Relaxed surfaces of ZrMgCu2O4 (Pbcm)

Miller indices refer to the conventional cell with roughly a = 6.4 Å, b = 5.5 Å, c = 11.4 Å. A slab's termination, or an adsorbate's site, needn't be the most stable one. Unless it was free, the lattice is the bulk crystal's, which may come from another functional.

A (100) slab (16 Cu, 8 Mg, 32 O and 8 Zr atoms), relaxed in r2SCAN:
64
Lattice="5.5284 0 0 0 11.401 0 0 0 26.2103" pbc="T T F"
O 5.27 1.031 7.57
O 5.27 4.669 7.57
O 3.023 6.732 7.57
O 3.023 10.369 7.57
Mg 1.382 0 7.728
Cu 5.288 2.85 7.691
Mg 1.382 5.7 7.728
Cu 3.004 8.551 7.691
Zr 4.146 0 8.904
Zr 4.146 5.7 8.904
O 2.322 1.04 9.162
O 2.322 4.66 9.162
O 0.443 6.741 9.162
O 0.443 10.361 9.162
Cu 2.266 2.85 9.269
Cu 0.498 8.551 9.269
Cu 5.071 2.85 10.635
Cu 3.222 8.551 10.635
O 5.061 1.015 10.67
O 5.061 4.686 10.67
O 3.232 6.715 10.67
O 3.232 10.386 10.67
Zr 1.382 0 10.861
Zr 1.382 5.7 10.861
Mg 4.146 0 12.288
O 2.321 1.029 12.336
Cu 2.322 2.85 12.317
O 2.321 4.671 12.336
Mg 4.146 5.7 12.288
O 0.443 6.73 12.336
Cu 0.442 8.551 12.317
O 0.443 10.371 12.336
Mg 1.382 0 13.922
O 5.085 1.029 13.874
Cu 5.086 2.85 13.893
O 5.085 4.671 13.874
Mg 1.382 5.7 13.922
O 3.207 6.73 13.874
Cu 3.206 8.551 13.893
O 3.207 10.371 13.874
Zr 4.146 0 15.349
Zr 4.146 5.7 15.349
O 2.297 1.015 15.54
O 2.297 4.686 15.54
O 0.468 6.715 15.54
O 0.468 10.386 15.54
Cu 2.307 2.85 15.575
Cu 0.458 8.551 15.575
Cu 5.03 2.85 16.941
Cu 3.263 8.551 16.941
O 5.086 1.04 17.048
O 5.086 4.66 17.048
O 3.207 6.741 17.048
O 3.207 10.361 17.048
Zr 1.382 0 17.306
Zr 1.382 5.7 17.306
Mg 4.146 0 18.482
Cu 2.524 2.85 18.519
Mg 4.146 5.7 18.482
Cu 0.24 8.551 18.519
O 2.506 1.031 18.64
O 2.506 4.669 18.64
O 0.259 6.732 18.64
O 0.259 10.369 18.64

A (110) slab (24 Cu, 12 Mg, 48 O and 12 Zr atoms), relaxed in r2SCAN:
96
Lattice="8.4446 0 0 0 11.401 0 0 0 27.2399" pbc="T T F"
O 4.648 6.732 7.604
O 4.648 10.369 7.604
Cu 4.603 8.551 7.7
Mg 6.214 0.006 8.147
Mg 6.214 5.694 8.147
O 7.853 1.047 8.201
O 7.853 4.653 8.201
Cu 7.839 2.85 8.333
O 1.528 6.743 8.636
O 1.528 10.359 8.636
Cu 1.588 8.551 8.731
Zr 3.413 6.037 9.044
Zr 3.413 11.064 9.044
O 4.967 1.031 9.315
O 4.967 4.669 9.315
Cu 4.999 2.85 9.426
O 6.95 6.728 9.697
O 6.95 10.374 9.697
Zr 0.25 0.14 9.783
Zr 0.25 5.56 9.783
Cu 6.927 8.551 9.786
O 2.147 1.021 10.2
O 2.147 4.679 10.2
Cu 2.165 2.85 10.272
O 3.955 6.749 10.8
Cu 3.951 8.551 10.812
O 3.955 10.353 10.8
Mg 5.73 0.045 11.061
Mg 5.73 5.655 11.061
Cu 7.57 2.85 11.34
O 7.557 1.029 11.369
O 7.557 4.671 11.369
O 0.914 6.709 11.625
Cu 0.892 8.551 11.607
O 0.914 10.393 11.625
Mg 2.72 0.039 12.085
Mg 2.72 5.661 12.085
O 4.515 1.039 12.406
Cu 4.515 2.85 12.383
O 4.515 4.662 12.406
Cu 6.336 8.551 12.745
O 6.327 6.718 12.782
O 6.327 10.384 12.782
Zr 8.228 5.772 13.108
Zr 8.228 11.33 13.108
O 1.504 1.025 13.424
Cu 1.506 2.85 13.43
O 1.504 4.675 13.424
O 3.321 6.726 13.816
Cu 3.319 8.551 13.81
O 3.321 10.375 13.816
Zr 5.042 0.071 14.132
Zr 5.042 5.629 14.132
O 6.943 1.017 14.457
Cu 6.934 2.85 14.494
O 6.943 4.683 14.457
O 0.31 6.739 14.834
O 0.31 10.362 14.834
Cu 0.31 8.551 14.857
Mg 2.105 5.74 15.155
Mg 2.105 11.362 15.155
O 3.912 1.008 15.615
Cu 3.934 2.85 15.633
O 3.912 4.692 15.615
O 5.713 6.73 15.871
Cu 5.7 8.551 15.9
O 5.713 10.372 15.871
Mg 7.54 5.746 16.179
Mg 7.54 11.356 16.179
O 0.871 1.048 16.439
Cu 0.875 2.85 16.428
O 0.871 4.652 16.439
O 2.679 6.722 17.04
Cu 2.66 8.551 16.968
O 2.679 10.38 17.04
O 6.321 1.027 17.543
Cu 6.343 2.85 17.454
O 6.321 4.673 17.543
Zr 4.576 5.841 17.457
Zr 4.576 11.261 17.457
Cu 8.271 8.551 17.814
O 8.303 6.732 17.925
O 8.303 10.37 17.925
Zr 1.412 0.337 18.196
Zr 1.412 5.364 18.196
Cu 3.238 2.85 18.509
O 3.297 1.042 18.604
O 3.297 4.658 18.604
Cu 5.431 8.551 18.907
O 5.417 6.748 19.039
O 5.417 10.354 19.039
Mg 7.056 5.707 19.093
Mg 7.056 11.395 19.093
Cu 0.223 2.85 19.54
O 0.177 1.032 19.636
O 0.177 4.669 19.636

A (010) slab (16 Cu, 8 Mg, 32 O and 8 Zr atoms), relaxed in r2SCAN:
64
Lattice="6.3835 0 0 0 11.401 0 0 0 25.1877" pbc="T T F"
O 2.477 1.042 7.556
O 5.604 1.022 7.63
Cu 2.447 2.85 7.61
O 2.477 4.659 7.556
O 5.604 4.678 7.63
Cu 5.634 2.85 7.678
Mg 4.003 0.172 8.504
Zr 0.886 0.32 8.48
Zr 0.886 5.381 8.48
Mg 4.003 5.528 8.504
O 2.36 6.721 9.284
O 5.647 6.73 9.314
O 2.36 10.38 9.284
O 5.647 10.372 9.314
Cu 2.336 8.551 9.379
Cu 5.695 8.551 9.475
O 0.796 1.026 10.378
O 4.029 1.015 10.359
Cu 0.794 2.85 10.364
Cu 4.02 2.85 10.357
O 0.796 4.675 10.378
O 4.029 4.685 10.359
Mg 2.424 5.754 11.196
Zr 5.486 5.873 11.214
Zr 5.486 11.229 11.214
Mg 2.424 11.347 11.196
Cu 0.786 8.551 12.144
O 0.803 6.718 12.172
O 3.947 6.745 12.183
Cu 3.969 8.551 12.193
O 0.803 10.383 12.172
O 3.947 10.357 12.183
O 2.436 1.044 13.005
O 5.58 1.018 13.016
Cu 2.414 2.85 12.995
Cu 5.597 2.85 13.043
O 2.436 4.656 13.005
O 5.58 4.683 13.016
Mg 3.96 0.054 13.992
Zr 0.897 0.172 13.974
Zr 0.897 5.528 13.974
Mg 3.96 5.647 13.992
O 2.354 6.716 14.829
O 5.588 6.726 14.81
Cu 2.363 8.551 14.831
Cu 5.589 8.551 14.824
O 2.354 10.386 14.829
O 5.588 10.375 14.81
Cu 0.688 2.85 15.712
Cu 4.048 2.85 15.809
O 0.736 1.029 15.874
O 4.023 1.021 15.904
O 0.736 4.671 15.874
O 4.023 4.68 15.904
Mg 2.381 5.873 16.684
Zr 5.497 6.02 16.708
Zr 5.497 11.081 16.708
Mg 2.381 11.229 16.684
Cu 0.749 8.551 17.509
O 0.78 6.723 17.558
O 3.907 6.742 17.631
Cu 3.937 8.551 17.578
O 0.78 10.379 17.558
O 3.907 10.359 17.631
